Relaxed structures: P42/mnm MgF2(110) on Cmc21 BaZnF4(010)

4 cells of MgF2(110) on 3 of BaZnF4(010), with [001] along [001]; the film is strained by −2.6% and −4.8% in the plane and +1.8% along its normal. The learned potential PET-MAD placed the film on the substrate, for up to three pairs of terminations. DFT then relaxed up to 6 Å on each side of the interface, with the rest of the substrate held and the rest of the film rigid, and the same atoms of each slab alone.

The interface (18 Ba, 168 F, 48 Mg and 18 Zn atoms), relaxed in r2SCAN+rVV10:
252
Lattice="0 5.7647 0 -12.6385 0 0 0 0 53.76" pbc="T T F"
F -10.534 4.337 6.665
F -6.321 4.337 6.665
F -2.108 4.337 6.665
F -10.532 1.526 7.093
F -6.319 1.526 7.093
F -2.107 1.526 7.093
Ba -8.428 2.943 7.605
Ba -4.216 2.943 7.605
Ba -0.003 2.943 7.605
Zn -10.532 5.641 8.103
Zn -6.32 5.641 8.103
Zn -2.107 5.641 8.103
F -8.425 5.594 8.358
F -4.212 5.594 8.358
F 0.001 5.594 8.358
F -10.531 3.821 9.189
F -6.318 3.821 9.189
F -2.105 3.821 9.189
F -10.531 0.862 9.852
F -6.318 0.862 9.852
F -2.105 0.862 9.852
F -8.425 2.649 10.592
F -4.212 2.649 10.592
F 0.001 2.649 10.592
Zn -10.532 2.677 10.787
Zn -6.319 2.677 10.787
Zn -2.106 2.677 10.787
Ba -8.426 5.754 11.568
Ba -4.213 5.754 11.568
Ba 0 5.754 11.568
F -10.532 4.236 11.957
F -6.319 4.236 11.957
F -2.106 4.236 11.957
F -10.532 1.475 12.361
F -6.319 1.475 12.361
F -2.106 1.475 12.361
F -8.426 4.358 13.789
F -4.213 4.358 13.789
F 0 4.358 13.789
F -8.426 1.354 14.193
F -4.213 1.354 14.193
F 0 1.354 14.193
Ba -10.532 2.872 14.582
Ba -6.319 2.872 14.582
Ba -2.106 2.872 14.582
Zn -8.426 5.557 15.375
Zn -4.213 5.557 15.375
Zn 0 5.557 15.375
F -10.532 5.519 15.548
F -6.319 5.519 15.548
F -2.106 5.519 15.548
F -8.426 3.696 16.257
F -4.213 3.696 16.257
F 0 3.696 16.257
F -8.426 0.813 17.057
F -4.213 0.813 17.057
F 0 0.813 17.057
F -10.532 2.636 17.765
F -6.319 2.636 17.765
F -2.106 2.636 17.765
Zn -8.426 2.674 17.938
Zn -4.213 2.674 17.938
Zn 0 2.674 17.938
Ba -10.532 5.754 18.731
Ba -6.319 5.754 18.731
Ba -2.106 5.754 18.731
F -8.426 4.236 19.12
F -4.213 4.236 19.12
F 0 4.236 19.12
F -8.426 1.475 19.525
F -4.213 1.475 19.525
F 0 1.475 19.525
F -10.532 4.358 20.952
F -6.319 4.358 20.952
F -2.106 4.358 20.952
F -10.532 1.354 21.356
F -6.319 1.354 21.356
F -2.106 1.354 21.356
Ba -8.427 2.886 21.718
Ba -4.194 2.859 21.768
Ba -0.019 2.859 21.767
Zn -10.641 5.563 22.487
F -8.425 5.585 22.509
Zn -6.208 5.564 22.485
F -4.139 5.545 22.622
F -0.07 5.545 22.624
Zn -2.105 5.58 22.603
F -10.658 3.775 23.432
F -6.188 3.782 23.438
F -2.105 3.878 23.783
F -10.753 0.925 24.129
F -6.093 0.927 24.125
F -2.106 0.95 24.308
F -8.42 2.641 24.403
Ba -8.422 5.588 25.082
Zn -10.49 2.643 25.166
Zn -6.36 2.644 25.166
F -4.199 2.665 25.223
F -0.01 2.665 25.224
Zn -2.106 2.668 25.492
Ba -12.633 5.61 25.892
Ba -4.221 5.613 25.889
F -10.333 4.344 25.985
F -6.519 4.338 25.998
F -9.684 1.507 26.558
F -7.148 1.496 26.558
F -2.106 4.184 26.805
F -2.105 1.338 27.019
F -11.822 1.335 27.874
F -5.013 1.336 27.878
F -11.832 4.306 27.934
F -5 4.308 27.937
Mg -8.418 1.494 28.168
F -9.636 2.908 28.847
F -7.2 2.91 28.84
F -9.626 5.753 28.801
F -7.21 5.754 28.804
Mg -2.101 1.385 29.138
Mg -11.565 2.818 29.109
Mg -5.274 2.819 29.11
F -3.349 2.823 29.235
F -0.852 2.823 29.224
Mg -2.101 4.251 29.219
Mg -11.537 5.718 29.221
Mg -5.3 5.72 29.225
F -3.343 5.697 29.214
F -0.858 5.696 29.198
Mg -8.418 4.335 29.335
F -11.475 1.411 30.493
F -5.367 1.413 30.496
F -11.417 4.254 30.499
F -5.424 4.253 30.5
F -8.416 1.385 31.18
F -2.092 1.383 31.162
F -8.416 4.281 31.2
F -2.093 4.271 31.186
F -4.004 5.714 32.447
Mg -11.556 1.392 32.495
Mg -5.277 1.393 32.495
F -10.31 2.836 32.538
Mg -8.416 2.803 32.494
F -6.522 2.836 32.543
F -4.001 2.829 32.463
Mg -2.096 2.823 32.495
F -0.192 2.829 32.466
Mg -11.565 4.268 32.506
Mg -5.268 4.269 32.506
F -10.314 5.707 32.521
Mg -8.416 5.742 32.506
F -6.518 5.707 32.525
Mg -2.096 5.716 32.498
F -0.189 5.714 32.451
F -8.417 1.388 33.831
F -2.097 1.388 33.831
F -8.417 4.271 33.831
F -2.097 4.271 33.831
F -11.575 1.389 34.489
F -5.256 1.389 34.489
F -11.575 4.271 34.489
F -5.256 4.271 34.489
Mg -8.415 1.39 35.81
Mg -2.096 1.39 35.81
Mg -11.575 2.83 35.81
F -9.677 2.833 35.811
F -7.154 2.828 35.809
Mg -5.256 2.83 35.81
F -3.358 2.833 35.811
F -0.834 2.828 35.809
Mg -8.415 4.272 35.81
Mg -2.096 4.272 35.81
Mg -11.575 5.712 35.81
F -9.677 5.715 35.811
F -7.154 5.71 35.809
Mg -5.256 5.712 35.81
F -3.358 5.715 35.811
F -0.834 5.71 35.809
F -11.576 1.388 37.131
F -5.257 1.388 37.131
F -11.576 4.271 37.131
F -5.257 4.271 37.131
F -8.415 1.389 37.789
F -2.096 1.389 37.789
F -8.415 4.271 37.789
F -2.096 4.271 37.789
Mg -11.575 1.39 39.11
Mg -5.256 1.39 39.11
F -10.313 2.828 39.109
Mg -8.415 2.83 39.11
F -6.518 2.833 39.111
F -3.994 2.828 39.109
Mg -2.096 2.83 39.11
F -0.199 2.833 39.111
Mg -11.575 4.272 39.11
Mg -5.256 4.272 39.11
F -10.313 5.71 39.109
Mg -8.415 5.712 39.11
F -6.518 5.715 39.111
F -3.994 5.71 39.109
Mg -2.096 5.712 39.11
F -0.199 5.715 39.111
F -8.417 1.388 40.431
F -2.097 1.388 40.431
F -8.417 4.271 40.431
F -2.097 4.271 40.431
F -11.575 1.389 41.09
F -5.256 1.389 41.09
F -11.575 4.271 41.09
F -5.256 4.271 41.09
Mg -11.575 2.83 42.371
F -9.68 2.829 42.435
F -7.151 2.83 42.432
Mg -5.256 2.83 42.371
F -3.361 2.829 42.435
F -0.832 2.83 42.432
Mg -11.575 5.712 42.371
F -9.68 5.712 42.435
F -7.151 5.712 42.432
Mg -5.256 5.712 42.371
F -3.361 5.712 42.435
F -0.832 5.712 42.432
Mg -8.415 1.389 42.477
Mg -2.096 1.389 42.477
Mg -8.415 4.271 42.477
Mg -2.096 4.271 42.477
F -11.576 1.388 43.702
F -5.257 1.388 43.702
F -11.576 4.271 43.702
F -5.257 4.271 43.702
F -8.413 1.39 44.469
F -2.094 1.39 44.469
F -8.413 4.272 44.469
F -2.094 4.272 44.469
Mg -11.575 1.388 45.601
Mg -5.255 1.388 45.601
Mg -11.575 4.271 45.601
Mg -5.255 4.271 45.601
F -10.36 2.829 45.852
Mg -8.414 2.833 45.91
F -6.469 2.829 45.854
F -4.041 2.829 45.852
Mg -2.095 2.833 45.91
F -0.15 2.829 45.854
F -10.36 5.712 45.852
Mg -8.414 5.715 45.91
F -6.469 5.711 45.854
F -4.041 5.712 45.852
Mg -2.095 5.715 45.91
F -0.15 5.711 45.854
F -8.415 1.391 47.11
F -2.096 1.391 47.11
F -8.415 4.274 47.11
F -2.096 4.274 47.11

The strained slab of P42/mnm MgF2(110) alone (96 F and 48 Mg atoms), relaxed in r2SCAN+rVV10:
144
Lattice="0 5.7647 0 -12.6385 0 0 0 0 33.6" pbc="T T F"
F -11.434 1.382 7.158
F -5.115 1.382 7.158
F -11.428 4.264 7.158
F -5.109 4.264 7.159
F -7.256 2.824 8.208
F -0.937 2.824 8.208
F -7.256 5.704 8.208
F -0.937 5.704 8.208
Mg -11.608 2.823 8.334
Mg -5.289 2.823 8.334
Mg -11.608 5.705 8.334
Mg -5.289 5.706 8.334
Mg -8.436 1.382 8.636
Mg -2.117 1.382 8.636
F -9.675 2.821 8.629
F -3.356 2.821 8.629
Mg -8.44 4.264 8.635
Mg -2.121 4.264 8.635
F -9.675 5.707 8.629
F -3.356 5.707 8.629
F -11.743 1.382 9.776
F -5.425 1.382 9.776
F -11.742 4.264 9.776
F -5.423 4.264 9.777
F -8.313 1.381 10.543
F -1.994 1.381 10.543
F -8.314 4.264 10.543
F -1.995 4.264 10.542
F -10.296 2.822 11.745
F -3.977 2.822 11.745
F -10.296 5.705 11.745
F -3.977 5.705 11.745
Mg -11.576 1.381 11.766
Mg -5.256 1.381 11.766
Mg -11.575 4.264 11.766
Mg -5.256 4.264 11.766
Mg -8.395 2.822 11.87
F -6.503 2.823 11.889
Mg -2.076 2.822 11.87
F -0.184 2.823 11.889
Mg -8.395 5.705 11.87
F -6.503 5.705 11.889
Mg -2.076 5.705 11.87
F -0.184 5.705 11.889
F -8.417 1.381 13.159
F -2.097 1.381 13.159
F -8.417 4.263 13.159
F -2.097 4.263 13.159
F -11.575 1.381 13.818
F -5.256 1.381 13.818
F -11.575 4.264 13.818
F -5.256 4.264 13.818
Mg -8.415 1.382 15.139
Mg -2.096 1.382 15.139
Mg -11.575 2.823 15.139
F -9.677 2.825 15.14
F -7.154 2.821 15.138
Mg -5.256 2.823 15.139
F -3.358 2.825 15.14
F -0.834 2.821 15.138
Mg -8.415 4.265 15.139
Mg -2.096 4.265 15.139
Mg -11.575 5.705 15.139
F -9.677 5.708 15.14
F -7.154 5.703 15.138
Mg -5.256 5.705 15.139
F -3.358 5.708 15.14
F -0.834 5.703 15.138
F -11.576 1.381 16.459
F -5.257 1.381 16.459
F -11.576 4.263 16.459
F -5.257 4.263 16.459
F -8.415 1.381 17.118
F -2.096 1.381 17.118
F -8.415 4.264 17.118
F -2.096 4.264 17.118
Mg -11.575 1.382 18.439
Mg -5.256 1.382 18.439
F -10.313 2.821 18.438
Mg -8.415 2.823 18.439
F -6.518 2.825 18.44
F -3.994 2.821 18.438
Mg -2.096 2.823 18.439
F -0.199 2.825 18.44
Mg -11.575 4.265 18.439
Mg -5.256 4.265 18.439
F -10.313 5.703 18.438
Mg -8.415 5.705 18.439
F -6.518 5.708 18.44
F -3.994 5.703 18.438
Mg -2.096 5.705 18.439
F -0.199 5.708 18.44
F -8.417 1.381 19.759
F -2.097 1.381 19.759
F -8.417 4.263 19.759
F -2.097 4.263 19.759
F -11.575 1.381 20.418
F -5.256 1.381 20.418
F -11.575 4.264 20.418
F -5.256 4.264 20.418
Mg -11.575 2.823 21.7
Mg -5.256 2.823 21.7
Mg -11.575 5.705 21.7
Mg -5.256 5.705 21.7
Mg -8.415 1.382 21.806
Mg -2.096 1.382 21.806
F -9.68 2.822 21.764
F -7.151 2.823 21.761
F -3.361 2.822 21.764
F -0.832 2.823 21.761
Mg -8.415 4.264 21.806
Mg -2.096 4.264 21.806
F -9.68 5.705 21.764
F -7.151 5.705 21.761
F -3.361 5.705 21.764
F -0.832 5.705 21.761
F -11.576 1.381 23.031
F -5.257 1.381 23.031
F -11.576 4.263 23.031
F -5.257 4.263 23.031
F -8.413 1.382 23.798
F -2.094 1.382 23.798
F -8.413 4.265 23.798
F -2.094 4.265 23.798
Mg -11.575 1.381 24.93
Mg -5.255 1.381 24.93
Mg -11.575 4.263 24.93
Mg -5.255 4.263 24.93
F -10.36 2.822 25.181
Mg -8.414 2.825 25.239
F -6.469 2.821 25.183
F -4.041 2.822 25.181
Mg -2.095 2.825 25.239
F -0.15 2.821 25.183
F -10.36 5.705 25.181
Mg -8.414 5.708 25.239
F -6.469 5.704 25.183
F -4.041 5.705 25.181
Mg -2.095 5.708 25.239
F -0.15 5.704 25.183
F -8.415 1.384 26.439
F -2.096 1.384 26.439
F -8.415 4.267 26.439
F -2.096 4.267 26.439
